Relaxed point defects in Pt2Zn3MgO8 (Cmm2)

Each is one defect in a periodic cell, named by the atoms that it adds and removes. Nearby atoms may have rearranged, and its site needn't be the most stable one. Unless it was free, the lattice is the bulk crystal's, which may come from another functional.

One Mg vacancy (Mg7O64Pt16Zn24, charge -2), loosely relaxed in r2SCAN:
111
Lattice="-11.9602 0 0 -5.9801 -6.1033 8.5221 -5.9801 6.1033 8.5221" pbc="T T T"
Mg -4.672 -0.001 0.043
O -10.287 -0.001 2.031
O -1.658 -0.001 2.033
O -4.371 -0.001 2.117
O -7.604 -0.001 2.176
Zn -11.933 -0.001 3.398
Zn -6.05 -0.002 3.417
O -8.922 -1.63 4.133
O -3.017 -1.628 4.126
O -8.923 1.628 4.134
O -3.018 1.627 4.126
Zn -4.493 -3.105 4.348
Zn -13.44 -3.012 4.345
Zn -10.474 -3.002 4.342
O -11.961 -1.636 4.293
O -11.962 1.635 4.293
Zn -13.441 3.01 4.346
Zn -10.474 3.001 4.341
Zn -4.492 3.102 4.349
Zn -7.469 -3.096 4.35
O -5.969 -1.643 4.43
O -5.971 1.64 4.429
Zn -7.468 3.094 4.35
Zn -14.97 -0.001 5.244
Zn -8.94 -0.001 5.233
Mg -11.956 -1.523 6.295
Mg -11.956 1.521 6.295
Pt -11.965 -4.568 6.447
O -13.316 -3.062 6.413
O -10.598 -3.052 6.407
O -7.331 -3.038 6.434
O -4.619 -3.029 6.416
Pt -5.977 -1.544 6.447
Pt -5.977 1.541 6.447
O -7.33 3.036 6.432
O -4.619 3.025 6.417
O -13.316 3.061 6.413
O -10.599 3.051 6.408
Pt -11.967 4.569 6.448
O -13.382 0 6.463
O -10.533 -0.001 6.464
O -7.339 -0.001 6.48
O -4.616 -0.001 6.477
Zn -8.988 -3.078 7.447
Zn -8.988 3.074 7.445
Zn -14.933 -3.104 7.46
Zn -14.933 3.1 7.462
O -5.971 -4.745 8.406
O -11.858 -4.587 8.441
O -11.96 -1.343 8.403
O -11.96 1.342 8.403
O -11.866 4.59 8.443
O -5.971 4.742 8.406
O -5.979 -1.413 8.487
Mg -16.493 -0.001 8.531
Pt -13.476 -0.002 8.46
Pt -10.444 0 8.459
Mg -7.423 -0.001 8.53
O -5.978 1.412 8.488
O -15.004 -4.675 8.619
O -8.976 -4.743 8.603
O -14.951 -1.384 8.597
O -8.967 -1.385 8.595
O -14.951 1.381 8.597
O -8.966 1.383 8.594
O -15.006 4.671 8.62
O -8.977 4.739 8.602
Zn -17.916 -3.072 9.464
Zn -11.983 -3.042 9.455
Zn -11.98 3.042 9.453
Zn -17.915 3.07 9.464
Pt -14.901 -4.586 10.63
Pt -9.003 -4.579 10.645
O -16.282 -3.058 10.648
O -7.638 -3.068 10.638
Pt -14.976 -1.531 10.648
Pt -8.942 -1.532 10.647
O -16.329 -0.002 10.614
O -13.609 -0.001 10.552
O -10.306 -0.001 10.557
O -7.595 -0.001 10.61
Pt -14.978 1.529 10.649
Pt -8.943 1.531 10.646
O -16.281 3.057 10.647
O -7.637 3.065 10.638
Pt -14.9 4.585 10.63
Pt -9.003 4.576 10.644
O -13.609 -3.033 10.655
O -10.304 -3.036 10.664
O -13.61 3.03 10.655
O -10.305 3.035 10.664
Zn -11.963 -0.001 11.949
Zn -17.954 -0.002 11.972
O -14.979 -1.622 12.648
O -8.943 -1.626 12.643
O -14.981 1.62 12.648
O -8.944 1.625 12.643
O -11.965 -1.644 12.832
O -11.965 1.641 12.832
O -17.945 -1.652 12.916
O -17.947 1.649 12.915
Zn -20.854 0 13.805
Zn -14.992 -0.001 13.786
Mg -11.946 -1.513 14.835
Mg -11.947 1.511 14.835
O -19.258 0.001 14.918
O -16.58 -0.001 15.005
O -13.382 -0.001 14.991
O -10.519 -0.001 14.986
Pt -22.365 -0.002 16.989
Pt -13.469 -0.002 16.991

One Pt vacancy (Mg8O64Pt15Zn24, charge -4), loosely relaxed in r2SCAN:
111
Lattice="-11.9602 0 0 -5.9801 -6.1033 8.5221 -5.9801 6.1033 8.5221" pbc="T T T"
Mg -4.544 -0.003 0.004
O -10.346 -0.088 1.995
O -1.665 -0.007 2.02
Pt -8.93 -1.498 2.134
O -7.438 -0.206 2.068
O -4.355 -0.002 2.08
Zn -11.785 -0.022 3.315
Zn -6.136 -0.022 3.423
O -8.926 -1.631 4.145
O -3.026 -1.622 4.11
O -3.029 1.638 4.115
Zn -10.434 2.846 4.178
Zn -7.492 2.971 4.176
Zn -13.442 -2.993 4.343
Zn -10.489 -2.984 4.319
O -11.97 -1.632 4.31
O -12.019 1.571 4.293
Zn -13.417 2.994 4.316
Zn -4.505 3.106 4.339
O -5.959 -1.663 4.441
O -5.922 1.602 4.437
O -8.923 1.723 4.555
Zn -14.975 0.007 5.228
Zn -8.946 0.014 5.231
Mg -11.975 -1.509 6.295
Mg -11.948 1.509 6.273
Pt -11.961 -4.556 6.439
O -13.315 -3.056 6.412
O -10.6 -3.061 6.405
O -7.328 -3.045 6.423
O -4.615 -3.037 6.405
O -4.594 3.023 6.428
O -13.319 3.069 6.415
O -10.651 3.068 6.413
Pt -11.966 4.566 6.433
Pt -5.97 -1.551 6.45
O -13.403 0.009 6.459
O -10.561 -0.03 6.486
O -7.316 -0.015 6.497
O -4.604 -0.019 6.483
Pt -5.962 1.537 6.452
O -7.249 3.064 6.486
Zn -8.965 3.004 7.28
Zn -8.971 -3.052 7.433
Zn -14.96 -3.126 7.506
Zn -14.934 3.088 7.469
O -5.983 -4.739 8.421
O -11.971 -1.344 8.386
O -11.964 1.367 8.403
O -5.992 4.751 8.429
Pt -16.401 -6.072 8.498
O -14.946 -4.753 8.465
O -11.917 -4.652 8.471
O -6 -1.409 8.477
Mg -16.502 -0.014 8.547
Pt -13.483 0.005 8.46
Pt -10.461 0 8.468
Mg -7.428 0.004 8.533
O -5.979 1.414 8.493
O -11.967 4.713 8.455
Mg -13.438 -5.997 8.644
O -8.974 -4.718 8.585
O -14.956 -1.377 8.582
O -8.983 -1.385 8.597
O -14.961 1.39 8.599
O -8.977 1.381 8.591
O -14.94 4.734 8.61
O -8.97 4.709 8.573
Zn -17.848 -3.046 9.512
Zn -12.091 -3.034 9.509
Zn -17.932 3.077 9.466
Zn -11.994 3.093 9.468
O -13.591 0.032 10.537
Pt -9.002 -4.575 10.638
O -7.648 -3.059 10.638
O -10.306 -3.039 10.64
Pt -14.991 -1.537 10.649
O -16.368 0.04 10.608
O -10.314 0.005 10.57
O -7.6 0.003 10.619
Pt -14.989 1.544 10.647
Pt -8.949 1.529 10.642
O -10.314 3.039 10.644
O -7.638 3.057 10.649
Pt -9.001 4.575 10.628
O -16.429 -2.871 10.738
O -13.549 -2.881 10.681
Pt -8.95 -1.528 10.651
O -13.592 3.022 10.664
O -16.324 3.059 10.663
Zn -12.028 -0.046 11.939
Zn -17.885 -0.042 11.951
O -14.971 -1.584 12.638
O -8.936 1.632 12.643
O -8.928 -1.615 12.651
O -14.993 1.638 12.651
O -11.964 1.612 12.828
Zn -13.432 3.001 12.849
O -17.939 -1.672 12.946
O -11.957 -1.667 12.857
O -17.952 1.623 12.935
Zn -10.479 2.989 12.866
Zn -20.909 0.017 13.811
Zn -14.963 -0.014 13.754
Mg -11.941 -1.512 14.834
Mg -11.934 1.504 14.834
O -19.289 0.013 15.005
O -16.577 0.005 14.991
O -13.38 0.01 14.988
O -10.533 0.002 14.983
Pt -13.472 -0.002 16.987

One Pt vacancy (Mg8O64Pt15Zn24, charge -3, atomic moments summing to 0.9 μB), loosely relaxed in r2SCAN:
111
Lattice="-11.9602 0 0 -5.9801 -6.1033 8.5221 -5.9801 6.1033 8.5221" pbc="T T T"
Mg -4.547 0 0.007
O -10.353 -0.089 1.991
O -1.665 -0.005 2.025
Pt -8.933 -1.498 2.131
O -7.444 -0.201 2.067
O -4.355 -0.002 2.088
Zn -11.8 -0.027 3.302
Zn -6.123 -0.038 3.404
O -8.929 -1.617 4.142
O -3.028 -1.624 4.115
O -3.026 1.632 4.124
Zn -10.451 2.886 4.184
Zn -13.441 -2.993 4.348
Zn -10.489 -2.979 4.32
O -11.974 -1.625 4.313
O -11.984 1.587 4.293
Zn -13.422 2.99 4.319
Zn -4.49 3.097 4.345
O -5.959 -1.662 4.442
O -5.962 1.608 4.438
O -8.922 1.739 4.468
Zn -14.971 -0.009 5.245
Zn -8.938 0.027 5.223
Mg -11.968 -1.508 6.296
Mg -11.946 1.512 6.287
Pt -11.96 -4.557 6.441
O -13.312 -3.057 6.417
O -10.599 -3.063 6.405
O -7.329 -3.042 6.421
O -4.621 -3.03 6.41
Pt -5.975 -1.548 6.45
Pt -5.969 1.54 6.448
O -7.283 3.043 6.437
O -4.602 3.023 6.419
O -13.317 3.07 6.405
O -10.63 3.066 6.393
Pt -11.959 4.562 6.428
O -13.397 0.012 6.463
O -10.547 -0.017 6.48
O -7.325 -0.004 6.491
O -4.611 -0.009 6.485
Zn -8.972 3.02 7.33
Zn -8.971 -3.052 7.434
Zn -14.96 -3.13 7.502
Zn -14.935 3.086 7.467
O -5.983 -4.745 8.423
O -11.966 -1.34 8.388
O -11.962 1.368 8.405
O -11.966 4.708 8.444
O -6.003 4.741 8.426
O -14.954 -4.759 8.459
O -11.921 -4.652 8.473
O -6 -1.408 8.477
Mg -16.5 -0.013 8.549
Pt -13.481 0.007 8.465
Pt -10.459 0.003 8.468
Mg -7.427 0.003 8.535
O -5.977 1.419 8.481
Mg -13.442 -6 8.641
O -8.973 -4.717 8.595
O -14.951 -1.379 8.597
O -8.983 -1.383 8.604
O -14.958 1.391 8.6
O -8.975 1.383 8.595
O -14.943 4.726 8.607
O -8.971 4.711 8.581
Zn -17.846 -3.049 9.506
Zn -12.083 -3.032 9.505
Zn -17.929 3.076 9.476
Zn -11.997 3.094 9.472
O -13.589 0.026 10.541
Pt -9.001 -4.572 10.641
O -7.642 -3.063 10.648
O -16.361 0.032 10.61
O -10.311 0 10.568
O -7.603 0.002 10.622
Pt -14.986 1.543 10.65
Pt -8.95 1.534 10.646
O -10.316 3.039 10.647
Pt -9.001 4.569 10.634
O -10.308 -3.041 10.652
O -16.42 -2.873 10.736
O -13.546 -2.882 10.687
Pt -14.985 -1.542 10.652
Pt -8.948 -1.536 10.653
O -13.595 3.024 10.667
O -16.322 3.056 10.667
O -7.638 3.056 10.653
Zn -17.893 -0.03 11.939
Zn -12.02 -0.043 11.929
O -14.965 -1.596 12.64
O -8.936 1.628 12.646
Zn -13.456 -3.102 12.708
O -8.931 -1.623 12.657
O -14.992 1.636 12.652
O -11.976 -1.691 12.841
O -11.963 1.604 12.831
Zn -13.434 3.002 12.849
O -17.925 -1.676 12.938
O -17.951 1.622 12.937
Zn -10.481 2.985 12.869
Zn -20.907 0.026 13.823
Zn -14.964 -0.001 13.765
Mg -11.95 -1.516 14.842
Mg -11.937 1.504 14.837
O -19.281 0.004 15.003
O -16.575 0.001 14.991
O -13.383 0.002 14.99
O -10.54 -0.007 14.976
Pt -22.383 0.019 17.015
Pt -13.472 -0.003 16.99

One interstitial O atom (Mg8O65Pt16Zn24, charge -2), loosely relaxed in r2SCAN:
113
Lattice="-11.9602 0 0 -5.9801 -6.1033 8.5221 -5.9801 6.1033 8.5221" pbc="T T T"
O -10.369 -0.012 2.03
O -1.784 -0.016 2.046
Pt -3.187 -1.501 2.132
O -7.68 -0.014 2.075
O -4.596 -0.018 2.06
Pt -3.186 1.465 2.13
Zn -12.029 -0.013 3.393
Zn -6.083 -0.015 3.396
O -8.979 -1.638 4.123
O -3.09 -1.622 4.126
O -8.978 1.617 4.12
O -3.091 1.594 4.125
Zn -13.443 -2.991 4.345
Zn -10.501 -3.039 4.332
O -6.048 -1.672 4.34
O -11.968 -1.641 4.314
O -11.966 1.615 4.312
O -6.049 1.643 4.34
Zn -13.44 2.964 4.342
Zn -10.499 3.015 4.331
Zn -14.93 -0.014 5.23
Zn -8.91 -0.007 5.255
Mg -11.917 -1.525 6.312
Mg -11.918 1.496 6.311
O -13.305 -3.058 6.437
O -10.6 -3.096 6.426
O -4.614 -3.066 6.36
O -7.328 -3.039 6.397
Pt -5.951 -1.551 6.364
O -4.591 -0.011 6.384
Pt -5.956 1.528 6.366
O -13.305 3.03 6.436
O -7.328 3.016 6.395
O -4.614 3.039 6.361
O -10.6 3.066 6.424
Pt -11.976 -4.575 6.451
O -13.336 -0.014 6.463
O -10.489 -0.014 6.488
O -7.301 -0.013 6.472
Pt -11.975 4.545 6.451
Zn -14.969 -3.068 7.419
Zn -8.954 -3.071 7.44
Zn -14.969 3.045 7.42
Zn -8.954 3.044 7.437
O -17.762 -1.442 8.326
O -17.76 1.419 8.327
O -6.036 -4.752 8.439
O -11.873 -1.362 8.427
Mg -16.384 -0.012 8.436
O -11.872 1.33 8.425
O -6.037 4.728 8.438
O -12.034 -4.709 8.49
Pt -13.39 -0.015 8.464
Pt -10.324 -0.015 8.49
O -12.035 4.677 8.49
Mg -13.469 6.088 8.515
Mg -10.601 6.087 8.529
O -15.007 -4.728 8.588
O -9.062 -4.747 8.593
O -14.869 -1.396 8.577
O -8.858 -1.413 8.587
O -14.867 1.369 8.576
O -8.858 1.385 8.585
O -15.008 4.701 8.591
O -9.06 4.717 8.594
Mg -7.217 -0.013 8.735
Zn -11.999 -3.072 9.467
Zn -12 3.038 9.466
Zn -18.026 -2.878 9.587
Zn -18.027 2.852 9.591
O -18.92 -1.163 10.492
O -13.56 -0.012 10.543
O -18.923 1.131 10.49
Pt -14.975 -4.58 10.64
Pt -8.835 -1.687 10.634
Pt -14.953 -1.537 10.629
O -16.262 -0.012 10.559
O -10.06 -0.017 10.561
Pt -14.952 1.515 10.629
Pt -8.839 1.656 10.632
Pt -14.979 4.554 10.642
O -7.725 -3.327 10.664
O -13.637 -3.079 10.652
O -10.456 -3.05 10.684
O -16.293 -3.037 10.654
O -16.295 3.012 10.654
O -10.457 3.018 10.684
O -13.637 3.055 10.653
O -7.722 3.296 10.667
Zn -18.013 -0.012 11.866
Zn -11.868 -0.013 11.903
O -8.897 -1.689 12.645
O -14.983 -1.626 12.63
O -14.986 1.604 12.629
O -8.899 1.658 12.645
Zn -13.459 -3.002 12.849
Zn -10.513 -3.001 12.827
O -11.973 -1.624 12.83
O -11.975 1.599 12.83
Zn -10.514 2.974 12.826
Zn -13.463 2.977 12.852
O -17.926 -1.643 12.989
O -17.929 1.618 12.99
Zn -20.911 -0.016 13.717
Zn -14.998 -0.01 13.769
Mg -11.976 -1.527 14.839
Mg -11.976 1.502 14.839
O -19.326 -0.015 14.985
O -16.603 -0.014 15
O -13.416 -0.012 15.007
O -10.554 -0.013 14.98
Pt -22.47 -0.015 16.988
Pt -13.537 -0.013 17.008

One interstitial O atom (Mg8O65Pt16Zn24, charge -1, atomic moments summing to 0.9 μB), loosely relaxed in r2SCAN:
113
Lattice="-11.9602 0 0 -5.9801 -6.1033 8.5221 -5.9801 6.1033 8.5221" pbc="T T T"
O -10.358 -0.013 2.025
O -1.75 -0.014 2.033
Pt -3.136 -1.511 2.12
O -7.659 -0.014 2.081
O -4.519 -0.014 2.07
Pt -3.137 1.483 2.12
Zn -12.006 -0.014 3.404
Zn -6.054 -0.014 3.401
O -8.966 -1.636 4.121
O -3.069 -1.623 4.116
O -8.967 1.613 4.119
O -3.07 1.597 4.115
Zn -10.488 -3.023 4.341
O -11.966 -1.644 4.313
O -11.966 1.616 4.312
Zn -10.489 2.998 4.339
Zn -7.476 3.095 4.327
Zn -13.444 -2.989 4.354
O -6.027 -1.666 4.357
O -6.029 1.637 4.357
Zn -13.444 2.959 4.353
Zn -14.942 -0.012 5.236
Zn -8.923 -0.009 5.255
Mg -11.931 -1.523 6.314
Mg -11.93 1.495 6.313
O -13.306 -3.063 6.437
O -10.605 -3.088 6.432
O -4.615 -3.061 6.373
O -7.327 -3.045 6.399
Pt -5.959 -1.556 6.381
O -4.6 -0.013 6.408
Pt -5.961 1.528 6.382
O -13.306 3.035 6.436
O -7.328 3.018 6.399
O -4.616 3.031 6.374
O -10.605 3.06 6.43
Pt -11.971 -4.572 6.456
O -13.353 -0.013 6.467
O -10.503 -0.014 6.488
O -7.311 -0.014 6.473
Pt -11.971 4.544 6.456
Zn -14.962 -3.063 7.425
Zn -8.958 -3.066 7.432
Zn -14.962 3.04 7.426
Zn -8.959 3.042 7.431
O -6.019 -4.757 8.417
O -17.817 -1.45 8.362
O -11.901 -1.359 8.427
O -11.902 1.329 8.426
O -17.817 1.422 8.363
O -6.02 4.728 8.417
O -12.014 -4.708 8.493
Mg -16.423 -0.014 8.466
Pt -13.423 -0.015 8.467
Pt -10.362 -0.013 8.488
O -12.016 4.679 8.493
Mg -13.452 6.09 8.518
Mg -10.579 6.088 8.525
O -14.995 -4.729 8.589
O -9.033 -4.746 8.587
O -14.899 -1.395 8.584
O -8.892 -1.408 8.589
Mg -7.287 -0.014 8.635
O -14.899 1.367 8.582
O -8.892 1.382 8.589
O -14.995 4.703 8.591
O -9.032 4.718 8.588
Zn -11.999 -3.066 9.466
Zn -17.99 -2.988 9.499
Zn -17.99 2.958 9.501
Zn -11.999 3.034 9.466
O -19.021 -1.01 10.52
O -13.586 -0.013 10.549
O -19.016 0.987 10.524
Pt -14.967 -4.585 10.64
O -7.686 -3.266 10.646
O -16.302 -3.051 10.647
O -13.641 -3.072 10.65
Pt -8.875 -1.666 10.633
Pt -14.968 -1.538 10.634
O -16.288 -0.013 10.582
O -10.115 -0.013 10.568
Pt -14.969 1.513 10.633
Pt -8.869 1.64 10.634
O -16.301 3.025 10.646
O -13.641 3.046 10.649
O -7.684 3.24 10.648
Pt -14.968 4.558 10.641
O -10.425 -3.055 10.67
O -10.424 3.025 10.67
Zn -11.909 -0.014 11.915
Zn -17.929 -0.014 11.959
O -8.903 -1.684 12.64
O -14.988 -1.633 12.635
O -14.99 1.608 12.633
O -8.903 1.653 12.643
Zn -10.505 -3.011 12.834
O -11.969 -1.638 12.818
O -11.97 1.611 12.818
Zn -13.458 2.982 12.849
Zn -10.503 2.983 12.833
O -17.924 -1.661 12.99
O -17.924 1.633 12.991
Zn -20.906 -0.019 13.726
Zn -14.992 -0.011 13.767
Mg -11.969 -1.527 14.821
Mg -11.968 1.499 14.821
O -19.317 -0.014 14.986
O -16.597 -0.014 14.999
O -13.405 -0.014 14.995
O -10.544 -0.015 14.975
Pt -22.449 -0.014 16.98
Pt -13.519 -0.013 16.993

One interstitial Mg atom (Mg9O64Pt16Zn24, charge +2), loosely relaxed in r2SCAN:
113
Lattice="-11.9602 0 0 -5.9801 -6.1033 8.5221 -5.9801 6.1033 8.5221" pbc="T T T"
Pt -10.445 -0.003 0.04
Mg -7.429 -0.003 0.031
Pt -1.51 -0.002 0.042
Pt -3.074 -1.534 2.148
O -10.284 -0.004 2.101
O -7.594 -0.004 2.126
O -4.411 -0.001 2.099
O -1.728 0 2.095
Pt -8.927 -1.543 2.16
Pt -8.927 1.535 2.159
Pt -3.076 1.534 2.151
Zn -11.994 0.002 3.422
Zn -5.98 0.001 3.459
O -3.093 -1.644 4.144
O -3.086 1.644 4.146
O -8.935 -1.661 4.158
O -8.931 1.643 4.156
Zn -10.499 -2.969 4.33
O -11.998 -1.667 4.263
O -11.996 1.672 4.262
Zn -13.49 2.978 4.34
Zn -10.487 2.953 4.337
Zn -7.472 -3.089 4.378
Zn -13.5 -2.96 4.35
O -5.991 -1.657 4.437
O -5.988 1.662 4.437
Zn -7.474 3.081 4.374
Zn -15.023 0.001 5.255
Zn -8.94 -0.006 5.254
Mg -11.986 -1.52 6.269
Mg -11.993 1.521 6.269
Pt -11.984 -4.564 6.447
Mg -5.944 -4.559 6.438
O -13.343 -3.075 6.383
O -10.623 -3.09 6.379
O -7.332 -3.051 6.435
O -4.622 -3.04 6.416
O -13.409 0 6.426
O -10.563 0.001 6.405
O -7.336 3.049 6.433
O -4.627 3.041 6.418
O -13.348 3.078 6.379
O -10.629 3.092 6.374
Pt -11.991 4.567 6.447
Mg -5.949 4.558 6.442
Pt -5.984 -1.545 6.458
O -7.338 -0.002 6.469
O -4.637 0.001 6.503
Pt -5.986 1.544 6.459
Zn -14.95 -3.064 7.448
Zn -8.99 -3.105 7.416
Zn -14.952 3.058 7.447
Zn -8.995 3.103 7.413
O -11.977 -1.363 8.358
Pt -13.483 -0.002 8.421
Pt -10.473 0 8.391
O -11.978 1.361 8.357
O -17.934 -4.747 8.544
O -11.975 -4.684 8.469
O -5.996 -1.415 8.498
Mg -7.45 -0.001 8.489
O -9.025 1.408 8.55
O -5.997 1.413 8.499
O -17.935 4.743 8.545
O -11.972 4.68 8.469
O -14.95 -4.722 8.636
O -8.979 -4.731 8.626
O -14.942 -1.397 8.589
O -9.022 -1.406 8.552
Mg -16.515 -0.002 8.572
O -14.943 1.393 8.589
O -14.951 4.715 8.637
O -8.979 4.729 8.625
Zn -11.984 -3.043 9.448
Zn -17.949 -3.025 9.538
Zn -17.949 3.022 9.54
Zn -11.984 3.039 9.45
O -13.567 -0.004 10.511
O -10.347 0 10.466
O -7.703 -0.002 10.521
Pt -14.936 -1.534 10.624
Pt -9.011 -1.548 10.586
Pt -14.937 1.523 10.624
Pt -9.008 1.545 10.584
O -13.585 -3.05 10.68
O -7.694 -3.051 10.675
O -16.261 -3.042 10.701
O -10.37 -3.035 10.686
O -16.257 -0.005 10.662
O -16.259 3.034 10.701
O -13.585 3.041 10.682
O -10.367 3.034 10.688
O -7.692 3.05 10.675
Zn -11.799 0.006 11.767
Zn -19.026 0.027 12.344
O -8.929 -1.552 12.613
O -14.995 -1.496 12.641
O -14.975 1.465 12.641
O -8.893 1.539 12.61
Mg -16.435 -0.012 12.847
Zn -10.526 -2.973 12.881
O -17.913 -1.482 12.932
O -12.082 -1.497 12.915
O -17.884 1.502 12.935
O -12.052 1.515 12.911
Zn -10.527 2.976 12.878
Zn -13.808 -0.015 13.359
Zn -21.076 -0.007 13.898
O -16.623 -0.002 14.943
O -19.342 0.002 14.984
O -22.521 -0.002 15.1
O -13.233 0.002 15.135
Mg -16.494 -0.002 17.009

One interstitial Zn atom (Mg8O64Pt16Zn25, charge +2), loosely relaxed in r2SCAN:
113
Lattice="-11.9602 0 0 -5.9801 -6.1033 8.5221 -5.9801 6.1033 8.5221" pbc="T T T"
Pt -10.484 -0.008 0.036
Mg -4.563 -0.018 0.039
Pt -1.551 -0.018 0.032
O -10.276 -0.008 2.092
O -7.593 -0.013 2.106
O -4.401 -0.022 2.127
O -1.706 -0.025 2.096
Pt -8.926 1.523 2.152
Pt -3.063 1.512 2.156
Zn -11.965 -0.005 3.417
Zn -6.016 -0.008 3.455
O -8.913 -1.654 4.147
O -8.917 1.623 4.146
O -3.071 -1.69 4.158
O -3.057 1.613 4.155
Zn -13.464 -2.974 4.337
O -11.967 -1.67 4.27
O -11.96 1.661 4.267
Zn -13.461 2.942 4.339
Zn -4.551 -3.11 4.368
Zn -10.466 -2.961 4.358
O -6.012 -1.658 4.437
O -6.018 1.657 4.433
Zn -10.456 2.957 4.352
Zn -4.521 3.034 4.369
Zn -7.46 3.112 4.361
Zn -15.014 -0.036 5.253
Zn -8.939 -0.01 5.26
Mg -11.973 -1.527 6.276
Mg -11.967 1.511 6.275
Mg -6.055 -4.57 6.419
O -13.332 -3.099 6.389
O -10.614 -3.078 6.396
O -4.667 -3.058 6.43
O -7.377 -3.044 6.426
O -13.397 -0.011 6.412
O -10.553 -0.009 6.425
O -7.363 3.036 6.411
O -4.653 3.037 6.432
O -13.322 3.081 6.386
O -10.601 3.06 6.389
Mg -6.044 4.552 6.438
Pt -11.966 -4.57 6.467
Pt -6.013 -1.552 6.455
O -7.358 -0.005 6.496
O -4.655 -0.01 6.468
Pt -6.009 1.535 6.46
Pt -11.954 4.551 6.464
Zn -14.973 -3.112 7.414
Zn -14.957 3.082 7.423
Zn -9.004 -3.079 7.46
Zn -8.994 3.046 7.452
O -11.98 -1.373 8.364
Pt -13.482 -0.012 8.398
Pt -10.476 -0.011 8.418
O -11.98 1.351 8.364
O -6.023 -4.76 8.53
O -11.975 -4.698 8.485
O -6 -1.424 8.495
Mg -16.507 -0.013 8.489
O -5.997 1.405 8.495
O -11.981 4.67 8.484
O -6.019 4.731 8.537
Mg -13.44 6.09 8.509
O -14.977 -4.738 8.626
O -9.004 -4.739 8.636
O -14.939 -1.415 8.557
O -9.018 -1.404 8.581
Mg -7.442 -0.011 8.557
O -14.932 1.392 8.557
O -9.011 1.381 8.584
O -14.979 4.717 8.627
O -9.003 4.699 8.638
Zn -11.971 -3.05 9.453
Zn -17.961 -3.039 9.524
Zn -17.973 3.012 9.54
Zn -11.979 3.028 9.46
O -16.261 -0.016 10.525
O -13.612 -0.01 10.475
O -10.388 -0.028 10.506
Pt -14.947 -1.557 10.595
Pt -9.012 -1.561 10.61
O -7.708 -0.022 10.637
Pt -14.958 1.533 10.591
Pt -9.031 1.502 10.621
O -16.266 -3.061 10.678
O -10.364 -3.075 10.676
O -7.687 -3.067 10.683
O -13.587 -3.046 10.692
O -16.275 3.039 10.675
O -13.604 3.024 10.685
O -10.375 3.027 10.683
O -7.7 3.012 10.709
Pt -9.049 4.542 10.684
Pt -14.911 4.557 10.672
Zn -12.15 0.021 11.78
Zn -16.957 0.032 12.317
O -14.997 -1.581 12.619
O -8.926 -1.571 12.62
O -9.028 1.428 12.633
O -15.096 1.527 12.612
O -11.807 -1.482 12.918
Zn -19.498 -0.014 12.877
O -11.965 1.545 12.896
Zn -13.451 2.973 12.885
O -17.976 -1.51 12.954
O -18.039 1.525 12.957
Zn -10.11 -0.134 13.369
Zn -14.861 -0.02 13.888
O -19.276 -0.015 14.969
O -16.571 -0.007 15
O -13.402 -0.015 15.09
O -10.718 0.004 15.129

One interstitial Pt atom (Mg8O64Pt17Zn24, charge +4), loosely relaxed in r2SCAN:
113
Lattice="-11.9602 0 0 -5.9801 -6.1033 8.5221 -5.9801 6.1033 8.5221" pbc="T T T"
Pt -10.449 -0.004 0.047
Mg -4.525 -0.005 0.018
Pt -1.509 -0.004 0.047
Pt -3.052 -1.539 2.147
O -10.229 -0.004 2.094
O -7.551 -0.002 2.093
O -4.387 -0.004 2.105
O -1.697 -0.003 2.106
Pt -8.888 1.533 2.141
Pt -3.055 1.533 2.148
Zn -11.916 -0.01 3.388
Zn -5.999 -0.002 3.444
O -3.072 -1.654 4.147
O -8.859 -1.63 4.136
O -8.854 1.633 4.136
O -3.07 1.652 4.145
Zn -13.449 -2.876 4.334
O -11.911 -1.675 4.261
O -11.901 1.654 4.26
Zn -13.438 2.854 4.327
Zn -4.553 -3.027 4.361
Zn -10.379 -2.905 4.356
O -6.007 -1.651 4.433
O -6 1.645 4.434
Zn -10.382 2.902 4.352
Zn -4.546 3.032 4.367
Zn -15.016 -0.001 5.263
Zn -8.902 0.001 5.254
Mg -11.945 -1.514 6.27
Mg -11.94 1.501 6.269
O -13.301 3.084 6.348
Pt -11.928 -4.557 6.441
O -13.301 -3.098 6.354
O -10.584 -3.087 6.38
O -7.348 -3.054 6.4
O -4.632 -3.043 6.416
O -13.377 -0.004 6.389
O -10.52 -0.006 6.419
O -7.348 3.046 6.401
O -4.633 3.037 6.418
O -10.584 3.075 6.378
Pt -11.931 4.544 6.44
Mg -6.005 -4.553 6.459
Pt -5.995 -1.548 6.456
O -7.341 -0.003 6.495
O -4.647 -0.004 6.47
Pt -5.995 1.541 6.456
Mg -6.006 4.547 6.456
Zn -14.941 -3.104 7.408
Zn -14.939 3.093 7.405
Zn -8.964 3.069 7.449
Zn -8.964 -3.079 7.452
O -11.959 -1.365 8.346
O -11.958 1.357 8.346
O -11.951 -4.685 8.442
Pt -13.465 -0.004 8.378
Pt -10.457 -0.004 8.412
O -11.951 4.675 8.441
O -14.91 -1.413 8.544
O -5.99 -1.418 8.497
Mg -16.491 -0.002 8.483
Mg -7.42 -0.003 8.526
O -14.91 1.406 8.545
O -5.991 1.413 8.498
Mg -13.413 6.099 8.525
O -17.945 -4.749 8.556
O -14.938 -4.734 8.615
O -8.971 -4.726 8.631
O -8.996 -1.401 8.594
O -8.997 1.393 8.593
O -17.946 4.742 8.556
O -14.938 4.724 8.614
O -8.97 4.717 8.631
Zn -11.976 -3.041 9.434
Zn -11.974 3.032 9.436
Zn -17.935 -3.027 9.541
Zn -17.933 3.02 9.542
O -13.604 -0.002 10.445
O -16.247 -0.001 10.5
O -10.377 -0.003 10.499
Pt -14.937 -1.548 10.573
Pt -9.023 -1.55 10.609
Pt -14.935 1.545 10.575
Pt -9.02 1.545 10.607
O -16.241 -3.058 10.683
O -13.565 -3.028 10.691
O -10.354 -3.05 10.663
O -7.681 -3.042 10.715
O -7.69 -0.004 10.736
O -13.562 3.023 10.694
O -10.352 3.045 10.664
O -7.678 3.036 10.713
O -16.238 3.055 10.683
Pt -14.866 4.566 10.663
Zn -12.156 -0.008 11.717
Zn -16.734 -0.008 12.372
O -15.08 -1.529 12.61
O -8.945 -1.443 12.636
O -15.062 1.536 12.613
O -8.918 1.452 12.636
Pt -19.457 -0.006 12.801
Zn -13.399 -2.973 12.871
O -18.037 -1.46 12.919
O -11.835 -1.5 12.897
O -18.029 1.436 12.92
O -11.805 1.481 12.898
Zn -13.408 2.971 12.875
Zn -10.247 0.015 13.34
Zn -14.774 -0.004 13.934
O -19.266 -0.006 14.839
O -16.545 -0.007 14.97
O -13.335 -0.001 15.11
O -10.678 -0.005 15.147
